Relaxed point defects in Sc2In4O9 (P-3c1)

Each is one defect in a periodic cell, named by the atoms that it adds and removes. Nearby atoms may have rearranged, and its site needn't be the most stable one. Unless it was free, the lattice is the bulk crystal's, which may come from another functional.

One interstitial Na atom (In32NaO72Sc16, charge +1), relaxed in r2SCAN:
121
Lattice="10.8826 0 0 5.4413 9.4246 0 0 0 14.5235" pbc="T T T"
In 5.443 3.142 0.343
In 10.897 3.158 0.349
In 8.171 7.835 0.349
In 13.586 7.857 0.349
O 3.555 0.17 1.215
O 6.53 1.522 1.209
O 3.496 3.011 1.209
O 8.961 2.994 1.214
O 6.302 4.893 1.209
O 11.748 4.892 1.212
O 9.247 6.231 1.212
O 3.813 6.263 1.216
O 11.658 7.728 1.212
O 9.07 0.148 1.26
O 1.037 1.498 1.259
O 6.223 7.78 1.26
Sc 8.171 4.708 2.101
Sc 13.606 4.721 2.101
Sc 10.876 9.422 2.101
Sc 0.001 0 2.424
In 2.73 1.584 2.764
In 8.149 1.572 2.764
In 5.451 6.27 2.764
In 10.884 6.284 2.766
O 4.658 1.369 3.618
O 7.371 3.349 3.618
O 12.801 3.346 3.622
O 4.3 4.708 3.619
O 9.746 4.706 3.621
O 7.382 6.093 3.623
O 12.82 6.087 3.622
O 10.088 8.059 3.621
O 12.47 9.412 3.622
O 1.598 0.05 3.743
O 10.044 1.359 3.742
O 4.688 8.018 3.742
In 5.443 3.142 4.49
In 10.885 3.154 4.519
In 8.174 7.848 4.52
In 13.595 7.849 4.52
Sc 5.443 0 5.157
Sc 2.722 4.713 5.158
Sc 8.165 4.713 5.157
Sc 0.002 0.001 5.32
O 6.224 1.704 6.03
O 3.807 3.185 6.031
O 6.298 4.537 6.03
O 11.743 4.551 6.043
O 8.955 6.406 6.044
O 11.955 7.894 6.044
O 11.674 1.718 6.081
O 9.244 3.201 6.051
O 14.375 6.404 6.05
O 6.535 7.883 6.081
O 9.035 9.246 6.05
O 14.444 9.251 6.081
In 2.747 1.574 6.907
In 8.149 1.591 6.907
In 5.434 6.261 6.907
In 10.885 6.284 6.925
In 5.443 3.142 7.597
In 10.894 3.165 7.615
In 8.179 7.835 7.615
In 13.581 7.851 7.614
O 1.883 0.174 8.44
O 9.793 1.542 8.439
O 4.654 7.708 8.439
O 7.293 0.179 8.47
O 4.372 1.531 8.477
O 1.953 3.021 8.469
O 7.374 3.019 8.476
O 4.584 4.874 8.476
O 10.028 4.888 8.49
O 7.084 6.225 8.469
O 12.521 6.239 8.49
O 10.104 7.722 8.49
Sc 0.002 0 9.202
Sc 5.444 0.002 9.363
Sc 2.723 4.711 9.363
Sc 8.162 4.713 9.363
In 2.733 1.576 10.001
In 8.154 1.577 10.001
In 5.442 6.272 10
In 10.884 6.283 10.03
O 11.64 1.408 10.777
O 6.284 8.066 10.778
O 14.729 9.376 10.778
O 3.858 0.014 10.897
O 6.24 1.367 10.899
O 3.508 3.338 10.899
O 8.946 3.333 10.897
O 6.582 4.72 10.899
O 12.028 4.718 10.901
O 3.526 6.08 10.898
O 8.956 6.077 10.902
O 11.669 8.056 10.902
In 5.443 3.142 11.753
In 10.878 3.155 11.755
In 13.597 7.841 11.757
In 8.179 7.854 11.756
Sc 0.001 0 12.096
Sc 5.451 0.004 12.418
Sc 2.722 4.704 12.418
Sc 8.157 4.718 12.418
O 10.105 1.646 13.26
O 4.67 1.698 13.308
O 7.08 3.194 13.308
O 12.514 3.163 13.304
O 4.58 4.533 13.308
O 10.025 4.532 13.311
O 7.367 6.432 13.305
O 12.831 6.414 13.312
O 9.798 7.904 13.311
O 15.292 7.927 13.261
O 7.258 9.277 13.26
O 12.772 9.255 13.305
In 2.742 1.569 14.171
In 8.156 1.589 14.171
In 5.431 6.268 14.171
In 10.884 6.283 14.176
Na 0.003 0 14.522

One interstitial Li atom (In32LiO72Sc16, charge +1), relaxed in r2SCAN:
121
Lattice="10.8826 0 0 5.4413 9.4246 0 0 0 14.5235" pbc="T T T"
Li 0.043 0.032 -0.001
In 5.436 3.143 0.345
In 10.892 3.139 0.355
In 8.147 7.844 0.356
In 13.597 7.87 0.354
O 3.555 0.168 1.216
O 9.121 0.164 1.207
O 1.007 1.433 1.198
O 6.531 1.52 1.209
O 3.479 3.003 1.207
O 8.953 3.001 1.219
O 6.292 4.905 1.209
O 11.734 4.883 1.214
O 9.235 6.241 1.215
O 3.799 6.259 1.219
O 11.663 7.727 1.213
O 6.173 7.826 1.202
Sc 8.16 4.711 2.102
Sc 13.595 4.717 2.102
Sc 10.874 9.422 2.101
Sc 16.31 9.421 2.381
In 2.717 1.569 2.756
In 8.151 1.577 2.759
In 5.433 6.277 2.758
In 10.876 6.284 2.765
O 4.651 1.368 3.617
O 12.788 3.334 3.613
O 7.362 3.352 3.618
O 4.29 4.706 3.619
O 9.734 4.711 3.625
O 7.367 6.102 3.615
O 12.809 6.081 3.625
O 10.085 8.059 3.624
O 12.474 9.413 3.616
O 1.59 0.038 3.726
O 10.043 1.363 3.731
O 4.67 8.019 3.729
In 5.434 3.141 4.49
In 10.874 3.156 4.523
In 13.586 7.845 4.524
In 8.167 7.851 4.523
Sc 5.437 0.001 5.158
Sc 8.154 4.714 5.158
Sc 13.597 4.711 5.158
Sc 10.876 0.002 5.298
O 6.217 1.704 6.032
O 3.797 3.183 6.033
O 6.288 4.54 6.032
O 11.736 4.55 6.045
O 8.946 6.406 6.045
O 11.947 7.893 6.046
O 11.665 1.716 6.079
O 9.233 3.201 6.054
O 14.367 6.401 6.054
O 6.524 7.885 6.079
O 9.028 9.249 6.054
O 14.438 9.251 6.079
In 2.735 1.574 6.912
In 8.143 1.588 6.911
In 5.426 6.265 6.912
In 10.876 6.282 6.929
In 5.434 3.142 7.597
In 10.884 3.161 7.615
In 8.168 7.837 7.613
In 13.576 7.852 7.615
O 1.873 0.174 8.448
O 9.785 1.541 8.448
O 4.646 7.71 8.449
O 7.282 0.177 8.474
O 4.363 1.532 8.482
O 1.942 3.023 8.475
O 7.365 3.019 8.481
O 4.576 4.874 8.482
O 10.022 4.886 8.495
O 7.078 6.224 8.472
O 12.513 6.243 8.495
O 10.092 7.721 8.494
Sc 10.876 0 9.227
Sc 5.432 0 9.368
Sc 8.157 4.712 9.368
Sc 13.597 4.714 9.369
In 2.723 1.58 10.005
In 8.142 1.576 10.004
In 5.437 6.269 10.003
In 10.875 6.282 10.036
O 11.639 1.403 10.799
O 6.268 8.06 10.799
O 14.717 9.384 10.797
O 3.836 0.013 10.913
O 6.225 1.366 10.902
O 3.502 3.344 10.903
O 8.946 3.323 10.912
O 6.577 4.715 10.901
O 12.021 4.719 10.909
O 3.523 6.09 10.912
O 8.947 6.075 10.909
O 11.657 8.056 10.91
In 5.436 3.142 11.761
In 10.879 3.146 11.77
In 8.159 7.851 11.771
In 13.589 7.852 11.769
Sc 16.311 9.421 12.143
Sc 5.439 0.004 12.425
Sc 2.718 4.708 12.425
Sc 8.151 4.714 12.425
O 10.143 1.597 13.326
O 4.652 1.7 13.312
O 7.079 3.184 13.312
O 12.514 3.167 13.309
O 4.579 4.543 13.313
O 10.02 4.522 13.318
O 7.36 6.425 13.31
O 12.831 6.422 13.318
O 9.778 7.908 13.318
O 15.3 7.987 13.325
O 7.184 9.265 13.327
O 12.758 9.258 13.308
In 2.721 1.558 14.169
In 8.168 1.581 14.172
In 5.421 6.29 14.172
In 10.876 6.285 14.181

One interstitial Al atom (AlIn32O72Sc16, charge +3), loosely relaxed in r2SCAN:
121
Lattice="10.8826 0 0 5.4413 9.4246 0 0 0 14.5235" pbc="T T T"
Al 10.875 0.003 -0.001
In 5.434 3.142 0.366
In 10.889 3.171 0.37
In 8.173 7.83 0.368
In 13.565 7.852 0.37
O 9.283 0.116 1.106
O 0.89 1.323 1.107
O 6.132 7.987 1.108
O 3.528 0.181 1.214
O 6.562 1.506 1.206
O 3.454 2.986 1.206
O 8.953 2.973 1.213
O 6.288 4.936 1.206
O 11.74 4.898 1.197
O 9.243 6.228 1.198
O 3.823 6.275 1.214
O 11.644 7.727 1.197
Sc 8.165 4.715 2.104
Sc 13.59 4.721 2.104
Sc 10.872 9.417 2.104
Sc 16.318 9.423 2.564
In 2.756 1.571 2.78
In 8.135 1.608 2.78
In 5.413 6.245 2.78
In 10.876 6.285 2.77
O 4.684 1.367 3.605
O 12.758 3.316 3.576
O 7.347 3.379 3.604
O 4.272 4.679 3.605
O 9.726 4.71 3.61
O 7.364 6.139 3.577
O 12.814 6.076 3.609
O 10.088 8.067 3.61
O 12.506 9.398 3.577
O 1.613 0.07 3.767
O 10.006 1.367 3.769
O 4.687 7.987 3.767
In 5.435 3.141 4.503
In 10.866 3.167 4.538
In 13.58 7.834 4.538
In 8.182 7.851 4.538
Sc 8.153 4.72 5.161
Sc 13.591 4.707 5.161
Sc 10.885 9.423 5.161
Sc 10.875 0.002 5.394
O 6.219 1.704 6.024
O 3.797 3.183 6.024
O 6.288 4.541 6.024
O 11.734 4.553 6.04
O 8.948 6.407 6.04
O 11.947 7.891 6.04
O 11.665 1.724 6.092
O 9.228 3.212 6.052
O 14.361 6.392 6.052
O 6.532 7.882 6.093
O 9.04 9.247 6.052
O 14.431 9.247 6.092
In 2.747 1.576 6.904
In 8.136 1.597 6.903
In 5.423 6.254 6.904
In 10.876 6.284 6.926
In 5.436 3.142 7.598
In 10.889 3.172 7.621
In 8.176 7.828 7.62
In 13.565 7.85 7.62
O 1.881 0.179 8.431
O 9.779 1.544 8.431
O 4.647 7.701 8.432
O 7.271 0.179 8.472
O 4.365 1.534 8.484
O 1.951 3.033 8.472
O 7.364 3.019 8.483
O 4.578 4.872 8.484
O 10.023 4.885 8.499
O 7.084 6.213 8.471
O 12.514 6.242 8.499
O 10.093 7.722 8.5
Sc 10.877 0 9.127
Sc 5.427 0.003 9.363
Sc 8.158 4.705 9.363
Sc 13.603 4.718 9.363
In 2.731 1.591 9.987
In 8.13 1.575 9.986
In 5.445 6.259 9.986
In 10.877 6.283 10.021
O 11.624 1.439 10.754
O 6.308 8.058 10.753
O 14.7 9.353 10.754
O 3.807 0.029 10.948
O 6.225 1.359 10.914
O 3.497 3.349 10.914
O 8.947 3.287 10.947
O 6.585 4.717 10.913
O 12.039 4.746 10.919
O 8.965 6.045 10.92
O 3.554 6.11 10.948
O 11.628 8.058 10.92
In 10.898 3.178 11.745
In 8.178 7.817 11.742
In 13.556 7.855 11.745
In 5.436 3.142 11.754
Sc 10.879 -0.001 11.957
Sc 5.439 0.01 12.42
Sc 2.721 4.705 12.42
Sc 8.146 4.71 12.42
O 4.667 1.7 13.326
O 7.068 3.197 13.327
O 12.489 3.152 13.311
O 4.571 4.529 13.326
O 10.023 4.49 13.319
O 12.857 6.44 13.319
O 7.358 6.454 13.309
O 9.749 7.919 13.317
O 12.783 9.245 13.31
O 10.179 1.439 13.413
O 15.421 8.103 13.414
O 7.028 9.311 13.416
In 2.746 1.575 14.155
In 8.139 1.596 14.155
In 5.422 6.257 14.155
In 10.876 6.285 14.158

One interstitial Al atom (AlIn32O72Sc16, charge +1), loosely relaxed in r2SCAN:
121
Lattice="10.8826 0 0 5.4413 9.4246 0 0 0 14.5235" pbc="T T T"
In 8.197 7.826 0.333
In 13.595 7.849 0.342
In 10.749 3.173 0.355
In 5.892 3.762 0.391
Al 4.778 1.63 0.62
O 3.781 0.179 1.205
O 8.976 0.187 1.211
O 6.396 1.099 1.183
O 0.996 1.556 1.212
O 3.424 2.755 1.171
O 8.787 3.011 1.194
O 11.767 4.804 1.233
O 6.66 5.468 1.152
O 3.867 6.214 1.172
O 6.241 7.938 1.156
O 9.342 6.294 1.286
O 11.751 7.58 1.295
Sc 10.825 0.043 2.116
Sc 2.794 4.633 2.058
Sc 8.245 4.784 2.2
Sc 10.961 9.099 2.366
In 2.674 1.515 2.815
In 8.107 1.545 2.756
In 10.972 6.144 2.82
In 5.474 6.344 2.753
O 4.354 4.67 3.544
O 10.056 1.372 3.647
O 1.942 3.33 3.62
O 7.354 3.328 3.607
O 12.912 6.037 3.604
O 15.525 8.059 3.63
O 7.021 9.376 3.636
O 4.638 1.27 3.656
O 9.757 4.669 3.676
O 7.371 6.069 3.709
O 12.492 9.399 3.736
O 10.149 7.885 3.8
In 5.434 3.093 4.472
In 10.895 3.104 4.528
In 13.63 7.811 4.547
In 8.163 7.824 4.564
Sc 2.746 4.687 5.146
Sc 8.14 4.683 5.218
Sc 5.433 9.407 5.177
Sc 10.888 9.409 5.29
O 11.67 1.68 6.048
O 3.805 3.148 6.014
O 6.274 4.521 6.044
O 11.76 4.528 6.023
O 14.4 6.378 6.048
O 6.237 1.694 6.059
O 9.245 3.163 6.06
O 8.922 6.373 6.098
O 6.512 7.896 6.066
O 11.987 7.865 6.076
O 9.008 9.239 6.076
O 14.474 9.229 6.076
In 2.714 1.567 6.93
In 8.173 1.552 6.933
In 5.442 6.274 6.926
In 10.882 6.258 6.908
In 5.433 3.143 7.599
In 10.885 3.135 7.612
In 8.154 7.849 7.639
In 13.603 7.839 7.632
O 1.857 0.174 8.491
O 7.298 0.168 8.49
O 4.354 1.534 8.471
O 9.798 1.536 8.484
O 1.939 3.013 8.479
O 7.369 3.006 8.464
O 4.575 4.874 8.478
O 10.033 4.878 8.458
O 7.064 6.244 8.475
O 12.522 6.225 8.468
O 4.653 7.72 8.481
O 10.106 7.732 8.458
Sc 5.43 0.005 9.341
Sc 10.866 0.001 9.337
Sc 8.156 4.711 9.318
Sc 13.599 4.715 9.358
In 2.719 1.584 10.019
In 8.127 1.602 10.029
In 5.433 6.273 10.024
In 10.88 6.279 9.991
O 8.976 3.375 10.835
O 6.584 4.702 10.846
O 8.946 6.103 10.831
O 9.271 0.029 10.868
O 6.189 1.376 10.911
O 11.675 1.398 10.906
O 3.514 3.334 10.939
O 12.031 4.739 10.88
O 14.371 6.115 10.862
O 6.192 8.066 10.882
O 11.649 8.053 10.863
O 9.278 9.415 10.866
In 10.868 3.193 11.736
In 8.137 7.857 11.715
In 13.57 7.876 11.727
In 5.445 3.156 11.807
Sc 10.828 0.043 12.35
Sc 8.179 4.758 12.34
Sc 2.756 4.772 12.403
Sc 10.849 9.361 12.362
O 7.184 3.158 13.155
O 4.668 4.718 13.211
O 7.392 6.454 13.233
O 10.093 1.726 13.306
O 12.443 3.319 13.287
O 9.988 4.576 13.316
O 12.823 6.434 13.304
O 9.801 7.865 13.307
O 15.163 8.013 13.281
O 7.242 9.201 13.281
O 12.69 9.238 13.282
O 4.474 1.536 13.375
In 2.365 1.599 14.022
In 8.116 1.53 14.141
In 5.46 6.529 14.094
In 10.909 6.268 14.2

One interstitial Al atom (AlIn32O72Sc16, charge +2, atomic moments summing to 0.7 μB), loosely relaxed in r2SCAN:
121
Lattice="10.8826 0 0 5.4413 9.4246 0 0 0 14.5235" pbc="T T T"
In 5.714 3.588 0.331
In 8.178 7.804 0.335
In 13.59 7.845 0.348
In 10.769 3.198 0.385
Al 4.615 1.332 0.524
O 6.258 1.471 1.123
O 3.75 2.81 1.119
O 8.947 0.206 1.235
O 1.119 1.582 1.193
O 8.797 3.007 1.193
O 11.781 4.852 1.228
O 6.476 5.195 1.222
O 3.844 6.218 1.184
O 6.239 7.83 1.199
O 3.737 0.059 1.312
O 9.31 6.258 1.263
O 11.711 7.675 1.278
Sc 10.872 0.038 2.097
Sc 2.784 4.679 2.087
Sc 8.227 4.773 2.191
Sc 11.03 9.171 2.445
In 2.712 1.526 2.827
In 8.202 1.597 2.805
In 10.954 6.176 2.802
In 5.464 6.344 2.794
O 10.141 1.39 3.611
O 1.974 3.343 3.585
O 7.354 3.343 3.609
O 4.353 4.674 3.556
O 12.909 6.06 3.593
O 15.526 8.094 3.612
O 7.033 9.376 3.616
O 7.097 0.042 3.744
O 4.654 1.282 3.687
O 9.762 4.67 3.654
O 7.391 6.082 3.677
O 10.187 7.933 3.789
In 5.446 3.106 4.498
In 10.926 3.129 4.523
In 8.181 7.836 4.545
In 13.643 7.829 4.546
Sc 2.761 4.702 5.156
Sc 8.155 4.696 5.213
Sc 5.455 9.416 5.173
Sc 5.449 0.002 5.34
O 11.683 1.694 6.038
O 3.811 3.164 6.023
O 9.258 3.168 6.043
O 6.291 4.532 6.044
O 11.775 4.537 6.019
O 14.414 6.391 6.038
O 6.246 1.71 6.076
O 8.941 6.388 6.077
O 6.524 7.896 6.05
O 12 7.874 6.068
O 9.012 9.246 6.08
O 14.491 9.245 6.068
In 2.718 1.579 6.929
In 8.188 1.565 6.931
In 5.454 6.28 6.924
In 10.89 6.263 6.906
In 10.889 3.139 7.605
In 5.443 3.154 7.608
In 8.152 7.847 7.629
In 13.614 7.845 7.626
O 1.855 0.176 8.481
O 7.298 0.17 8.474
O 4.357 1.541 8.471
O 9.805 1.542 8.491
O 1.936 3.014 8.48
O 7.376 3.011 8.475
O 4.576 4.881 8.482
O 10.027 4.875 8.465
O 7.076 6.239 8.481
O 12.525 6.231 8.463
O 4.662 7.727 8.475
O 10.104 7.726 8.453
Sc 5.427 0.002 9.312
Sc 10.874 0.004 9.33
Sc 8.158 4.709 9.336
Sc 13.594 4.716 9.346
In 2.712 1.574 10.011
In 8.131 1.585 10.013
In 5.434 6.283 10.011
In 10.873 6.277 9.988
O 11.662 8.05 10.848
O 9.27 0.018 10.871
O 6.19 1.366 10.896
O 11.683 1.396 10.938
O 3.488 3.33 10.941
O 8.926 3.347 10.891
O 6.577 4.717 10.87
O 12.027 4.742 10.878
O 8.95 6.074 10.874
O 14.385 6.102 10.878
O 6.197 8.064 10.877
O 9.276 9.399 10.855
In 5.434 3.156 11.723
In 10.849 3.201 11.732
In 8.134 7.836 11.719
In 13.574 7.869 11.731
Sc 10.811 0.005 12.338
Sc 10.867 9.335 12.303
Sc 8.152 4.734 12.375
Sc 13.619 4.79 12.385
O 4.453 1.528 13.326
O 10.144 1.716 13.33
O 7.063 3.14 13.262
O 12.418 3.391 13.304
O 4.639 4.617 13.282
O 9.962 4.567 13.331
O 7.371 6.413 13.281
O 12.809 6.448 13.299
O 9.791 7.894 13.316
O 15.165 7.98 13.299
O 7.215 9.143 13.291
O 12.677 9.257 13.308
In 2.28 1.61 13.847
In 8.168 1.531 14.129
In 5.439 6.469 14.13
In 10.893 6.28 14.185

One interstitial Cu atom (CuIn32O72Sc16, charge +1), relaxed in r2SCAN:
121
Lattice="10.8826 0 0 5.4413 9.4246 0 0 0 14.5235" pbc="T T T"
In 5.44 3.147 0.349
In 10.879 3.172 0.349
In 8.176 7.838 0.349
In 13.585 7.854 0.347
O 3.55 0.174 1.219
O 9.054 0.156 1.236
O 1.03 1.513 1.245
O 6.519 1.526 1.219
O 3.493 3.012 1.219
O 8.948 3 1.222
O 6.296 4.897 1.216
O 11.74 4.897 1.216
O 9.243 6.231 1.216
O 3.805 6.259 1.223
O 11.653 7.729 1.214
O 6.214 7.779 1.23
Sc 8.162 4.711 2.109
Sc 13.595 4.722 2.108
Sc 10.871 9.422 2.106
Sc 16.3 9.423 2.388
In 2.725 1.578 2.775
In 8.137 1.58 2.773
In 5.434 6.266 2.772
In 10.877 6.286 2.771
O 4.654 1.369 3.625
O 12.792 3.342 3.624
O 7.359 3.355 3.624
O 4.288 4.704 3.627
O 9.736 4.71 3.627
O 7.369 6.096 3.624
O 12.81 6.084 3.627
O 10.079 8.06 3.624
O 12.463 9.413 3.625
O 1.585 0.042 3.726
O 10.034 1.362 3.734
O 4.67 8.017 3.729
In 5.433 3.142 4.499
In 10.874 3.154 4.52
In 13.585 7.847 4.522
In 8.162 7.852 4.52
Sc 8.155 4.715 5.163
Sc 13.594 4.712 5.163
Sc 10.875 9.423 5.162
Sc 10.875 0.001 5.298
O 6.215 1.702 6.035
O 3.796 3.184 6.037
O 6.289 4.539 6.036
O 11.733 4.549 6.046
O 8.945 6.408 6.044
O 11.946 7.892 6.046
O 11.665 1.715 6.078
O 9.233 3.199 6.053
O 14.367 6.404 6.054
O 6.523 7.884 6.078
O 9.024 9.248 6.052
O 14.437 9.25 6.079
In 2.735 1.573 6.914
In 8.141 1.587 6.911
In 5.425 6.263 6.912
In 10.875 6.282 6.926
In 5.434 3.14 7.6
In 10.883 3.161 7.614
In 8.167 7.836 7.612
In 13.574 7.85 7.615
O 1.872 0.171 8.449
O 9.785 1.539 8.447
O 4.644 7.708 8.449
O 7.283 0.176 8.474
O 4.361 1.531 8.481
O 1.94 3.018 8.476
O 7.365 3.016 8.481
O 4.576 4.873 8.481
O 10.02 4.885 8.491
O 7.076 6.224 8.473
O 12.513 6.239 8.491
O 10.092 7.72 8.491
Sc 16.317 9.423 9.223
Sc 5.431 0 9.364
Sc 8.154 4.709 9.365
Sc 13.597 4.711 9.365
In 2.72 1.575 10.008
In 8.144 1.574 10.004
In 5.435 6.269 10.005
In 10.876 6.28 10.028
O 11.632 1.401 10.798
O 6.27 8.059 10.797
O 14.715 9.377 10.794
O 3.844 0.012 10.903
O 6.228 1.365 10.899
O 3.5 3.338 10.903
O 8.941 3.326 10.905
O 6.576 4.716 10.901
O 12.023 4.719 10.903
O 3.519 6.08 10.902
O 8.95 6.07 10.901
O 11.654 8.054 10.902
In 5.437 3.141 11.757
In 10.877 3.155 11.757
In 8.171 7.845 11.752
In 13.579 7.84 11.755
Sc 16.303 9.414 12.132
Sc 5.442 0.004 12.418
Sc 2.717 4.705 12.42
Sc 8.151 4.714 12.42
O 10.099 1.646 13.299
O 4.671 1.7 13.312
O 7.076 3.193 13.312
O 12.509 3.166 13.309
O 4.575 4.534 13.313
O 10.02 4.535 13.309
O 7.364 6.431 13.305
O 12.824 6.412 13.312
O 9.79 7.902 13.309
O 15.273 7.924 13.293
O 7.263 9.282 13.286
O 12.758 9.253 13.303
In 2.749 1.586 14.177
In 8.143 1.581 14.182
In 5.429 6.27 14.177
In 10.881 6.287 14.178
Cu 0.095 0.051 14.519

One interstitial Cu atom (CuIn32O72Sc16, charge +3, atomic moments summing to 1.8 μB), loosely relaxed in r2SCAN:
121
Lattice="10.8826 0 0 5.4413 9.4246 0 0 0 14.5235" pbc="T T T"
Cu 10.877 0 0
In 5.433 3.142 0.369
In 10.876 3.186 0.355
In 8.194 7.833 0.355
In 13.559 7.832 0.357
O 9.202 0.121 1.138
O 0.935 1.39 1.135
O 6.168 7.917 1.137
O 3.534 0.182 1.219
O 6.553 1.512 1.217
O 3.463 2.989 1.217
O 8.949 2.977 1.218
O 6.287 4.926 1.217
O 11.741 4.901 1.196
O 9.245 6.225 1.196
O 3.822 6.269 1.22
O 11.641 7.724 1.196
Sc 8.166 4.716 2.11
Sc 13.587 4.721 2.109
Sc 10.874 9.413 2.109
Sc 10.879 0 2.512
In 2.764 1.572 2.793
In 8.133 1.612 2.792
In 5.41 6.24 2.795
In 10.876 6.284 2.769
O 4.687 1.367 3.614
O 12.762 3.317 3.583
O 7.347 3.38 3.614
O 4.271 4.676 3.614
O 9.728 4.711 3.614
O 7.363 6.133 3.585
O 12.813 6.076 3.613
O 10.088 8.065 3.615
O 12.503 9.4 3.583
O 1.606 0.062 3.746
O 10.018 1.365 3.747
O 4.684 7.999 3.745
In 5.435 3.142 4.512
In 10.867 3.164 4.532
In 13.583 7.836 4.532
In 8.179 7.851 4.533
Sc 8.154 4.721 5.166
Sc 13.591 4.708 5.167
Sc 10.884 9.422 5.167
Sc 10.876 0.001 5.366
O 6.22 1.702 6.03
O 3.795 3.183 6.03
O 9.229 3.205 6.049
O 6.289 4.542 6.03
O 11.731 4.551 6.04
O 8.948 6.409 6.04
O 14.367 6.396 6.048
O 11.95 7.891 6.04
O 9.034 9.25 6.049
O 11.665 1.721 6.085
O 6.53 7.883 6.086
O 14.434 9.248 6.084
In 2.743 1.577 6.908
In 8.138 1.593 6.908
In 5.425 6.257 6.909
In 10.876 6.283 6.924
In 5.434 3.142 7.6
In 10.885 3.168 7.616
In 8.174 7.832 7.615
In 13.57 7.849 7.615
O 1.878 0.178 8.438
O 9.781 1.542 8.439
O 4.647 7.705 8.439
O 7.277 0.176 8.474
O 4.361 1.535 8.484
O 1.944 3.03 8.476
O 7.364 3.016 8.483
O 4.58 4.875 8.484
O 10.021 4.884 8.494
O 7.082 6.22 8.474
O 12.516 6.243 8.492
O 10.092 7.724 8.493
Sc 10.877 -0.001 9.158
Sc 5.427 0.004 9.357
Sc 8.157 4.704 9.358
Sc 13.603 4.718 9.357
In 2.728 1.59 9.991
In 8.133 1.575 9.991
In 5.444 6.261 9.992
In 10.875 6.284 10.011
O 11.628 1.428 10.778
O 6.294 8.061 10.776
O 14.706 9.364 10.778
O 3.809 0.026 10.94
O 6.223 1.361 10.909
O 3.498 3.35 10.91
O 8.948 3.292 10.939
O 6.584 4.715 10.91
O 12.04 4.751 10.909
O 8.963 6.045 10.91
O 3.549 6.109 10.94
O 11.625 8.058 10.909
In 10.902 3.187 11.729
In 8.179 7.814 11.731
In 13.548 7.854 11.731
In 5.435 3.142 11.754
Sc 10.876 0.002 12.01
Sc 5.438 0.012 12.414
Sc 2.724 4.705 12.414
Sc 8.144 4.709 12.414
O 4.671 1.701 13.327
O 7.065 3.2 13.329
O 12.489 3.157 13.304
O 4.57 4.525 13.327
O 10.024 4.499 13.307
O 7.362 6.449 13.305
O 12.848 6.437 13.308
O 9.758 7.914 13.306
O 12.777 9.243 13.305
O 10.144 1.509 13.387
O 15.377 8.036 13.387
O 7.111 9.305 13.385
In 2.753 1.594 14.167
In 8.118 1.592 14.168
In 5.435 6.24 14.168
In 10.877 6.284 14.155

One interstitial Cu atom (CuIn32O72Sc16, charge +2, atomic moments summing to 1 μB), loosely relaxed in r2SCAN:
121
Lattice="10.8826 0 0 5.4413 9.4246 0 0 0 14.5235" pbc="T T T"
Cu 16.283 9.407 0.002
In 8.18 7.845 0.332
In 5.433 3.149 0.359
In 10.889 3.169 0.379
In 13.558 7.839 0.352
O 6.146 7.924 1.117
O 9.103 0.134 1.215
O 3.542 0.173 1.22
O 1.014 1.473 1.225
O 6.526 1.528 1.224
O 3.481 3.012 1.214
O 8.948 2.989 1.224
O 6.287 4.936 1.206
O 11.737 4.904 1.214
O 9.231 6.237 1.201
O 3.813 6.267 1.214
O 11.637 7.729 1.206
Sc 8.158 4.72 2.105
Sc 13.593 4.725 2.111
Sc 10.865 9.42 2.109
Sc 10.869 0.045 2.471
In 2.741 1.587 2.776
In 8.126 1.597 2.784
In 5.41 6.272 2.769
In 10.873 6.292 2.768
O 4.662 1.373 3.622
O 12.779 3.341 3.61
O 7.348 3.376 3.615
O 4.281 4.704 3.619
O 9.726 4.719 3.617
O 7.356 6.133 3.587
O 12.811 6.089 3.62
O 10.082 8.066 3.624
O 12.476 9.411 3.61
O 1.595 0.059 3.743
O 4.683 8.022 3.733
O 10.017 1.381 3.755
In 5.429 3.149 4.501
In 10.871 3.172 4.53
In 13.587 7.85 4.525
In 8.17 7.856 4.528
Sc 5.438 0.004 5.164
Sc 8.152 4.721 5.16
Sc 13.594 4.717 5.163
Sc 10.877 0.002 5.341
O 6.22 1.708 6.031
O 3.797 3.189 6.035
O 6.29 4.541 6.032
O 11.734 4.556 6.045
O 8.944 6.411 6.04
O 14.371 6.406 6.047
O 11.949 7.895 6.044
O 11.665 1.723 6.081
O 9.229 3.212 6.054
O 6.526 7.885 6.086
O 9.029 9.25 6.054
O 14.437 9.253 6.083
In 2.74 1.579 6.911
In 8.142 1.594 6.911
In 5.427 6.259 6.912
In 10.874 6.286 6.925
In 5.439 3.139 7.602
In 10.888 3.169 7.617
In 8.17 7.834 7.618
In 13.573 7.849 7.613
O 1.875 0.176 8.444
O 9.787 1.542 8.44
O 4.647 7.703 8.444
O 7.286 0.175 8.475
O 4.366 1.53 8.482
O 1.945 3.022 8.477
O 7.369 3.015 8.488
O 4.58 4.871 8.482
O 10.023 4.885 8.497
O 7.085 6.215 8.475
O 12.517 6.238 8.491
O 10.094 7.719 8.494
Sc 16.315 9.422 9.187
Sc 5.436 -0.001 9.364
Sc 2.72 4.711 9.363
Sc 8.161 4.704 9.367
In 2.729 1.578 9.999
In 8.144 1.568 10.001
In 5.441 6.256 9.998
In 10.883 6.281 10.025
O 11.633 1.411 10.793
O 6.3 8.048 10.767
O 14.726 9.37 10.786
O 3.839 0.014 10.914
O 6.232 1.359 10.907
O 3.5 3.339 10.906
O 8.954 3.293 10.94
O 6.584 4.707 10.909
O 12.031 4.726 10.907
O 8.965 6.048 10.915
O 3.534 6.087 10.92
O 11.653 8.054 10.905
In 8.189 7.828 11.742
In 5.435 3.132 11.758
In 10.899 3.161 11.754
In 13.577 7.846 11.751
Sc 5.465 9.391 12.057
Sc 5.444 0.003 12.418
Sc 2.715 4.702 12.416
Sc 8.148 4.704 12.422
O 4.669 1.694 13.322
O 7.073 3.19 13.326
O 12.493 3.157 13.311
O 4.569 4.518 13.312
O 10.02 4.484 13.321
O 7.361 6.434 13.303
O 12.826 6.415 13.311
O 9.786 7.894 13.302
O 15.306 7.953 13.302
O 12.769 9.249 13.31
O 7.215 9.284 13.307
O 10.154 1.494 13.413
In 5.42 6.248 14.148
In 2.743 1.581 14.177
In 8.123 1.584 14.193
In 10.872 6.271 14.17
